Relaxed structures: TiN(001) on SrO(001) (rock salt structure)

The metal film is strained to fit the substrate, and the learned potential PET-MAD placed it. DFT then relaxed the substrate's upper half and the film's two nearest planes, with the rest of the film rigid.

The substrate's slab alone (20 O and 20 Sr atoms), relaxed in r2SCAN+rVV10:
40
Lattice="3.6347 7.2695 0 -7.2695 3.6347 0 0 0 28.2797" pbc="T T F"
Sr 0 -0.001 5.5
Sr -3.635 3.634 5.5
Sr 0 3.634 5.5
Sr -3.635 7.269 5.5
Sr 0 7.269 5.5
O -1.817 1.817 5.555
O -5.452 5.451 5.555
O -1.817 5.451 5.555
O 1.817 5.451 5.555
O -1.817 9.086 5.555
O 0 0 8.036
Sr -1.817 1.817 8.036
O -3.635 3.635 8.036
O 0 3.635 8.036
Sr -5.452 5.452 8.036
Sr -1.817 5.452 8.036
Sr 1.817 5.452 8.036
O -3.635 7.27 8.036
O 0 7.27 8.036
Sr -1.817 9.087 8.036
Sr 0 0 10.616
O -1.817 1.817 10.644
Sr -3.635 3.635 10.616
Sr 0 3.634 10.616
O -5.452 5.452 10.644
O -1.817 5.452 10.644
O 1.817 5.452 10.644
Sr -3.635 7.269 10.616
Sr 0 7.269 10.616
O -1.817 9.086 10.644
O 0 0 13.099
O -3.635 3.634 13.099
O 0 3.634 13.099
O -3.635 7.269 13.099
O 0 7.269 13.099
Sr -1.817 1.817 13.16
Sr -5.452 5.452 13.16
Sr -1.818 5.452 13.16
Sr 1.817 5.452 13.16
Sr -1.817 9.087 13.16

The strained film alone (32 N and 32 Ti atoms), relaxed in r2SCAN+rVV10:
64
Lattice="3.6347 7.2695 0 -7.2695 3.6347 0 0 0 28.2797" pbc="T T F"
N -3.004 1.898 15.246
N -0.278 2.807 15.246
N -6.639 3.716 15.246
N -3.913 4.624 15.246
N -1.187 5.533 15.246
N 1.539 6.442 15.246
N -4.822 7.35 15.246
N -2.096 8.259 15.246
Ti -1.187 0.99 15.423
Ti -4.822 2.807 15.423
Ti -2.096 3.716 15.423
Ti 0.63 4.624 15.423
Ti -5.73 5.533 15.423
Ti -3.004 6.442 15.423
Ti -0.278 7.35 15.423
Ti -3.913 9.168 15.423
N -1.187 0.99 17.479
Ti -3.004 1.898 17.455
N -4.822 2.807 17.479
Ti -0.278 2.807 17.455
Ti -6.639 3.716 17.455
N -2.096 3.716 17.479
Ti -3.913 4.625 17.455
N 0.63 4.624 17.479
N -5.73 5.533 17.479
Ti -1.187 5.533 17.455
N -3.004 6.442 17.479
Ti 1.539 6.442 17.455
Ti -4.822 7.351 17.455
N -0.278 7.35 17.479
Ti -2.096 8.259 17.455
N -3.913 9.168 17.479
Ti -1.187 0.99 19.647
N -3.004 1.899 19.647
Ti -4.822 2.807 19.647
N -0.278 2.807 19.647
N -6.639 3.716 19.647
Ti -2.095 3.716 19.647
N -3.913 4.625 19.647
Ti 0.631 4.625 19.647
Ti -5.73 5.533 19.647
N -1.187 5.533 19.647
Ti -3.004 6.442 19.647
N 1.539 6.442 19.647
N -4.822 7.351 19.647
Ti -0.278 7.351 19.647
N -2.096 8.259 19.647
Ti -3.913 9.168 19.647
N -1.187 0.99 21.76
Ti -3.004 1.899 21.76
N -4.822 2.807 21.76
Ti -0.278 2.807 21.76
Ti -6.639 3.716 21.76
N -2.095 3.716 21.76
Ti -3.913 4.625 21.76
N 0.631 4.625 21.76
N -5.73 5.533 21.76
Ti -1.187 5.533 21.76
N -3.004 6.442 21.76
Ti 1.539 6.442 21.76
Ti -4.822 7.351 21.76
N -0.278 7.351 21.76
Ti -2.096 8.259 21.76
N -3.913 9.168 21.76
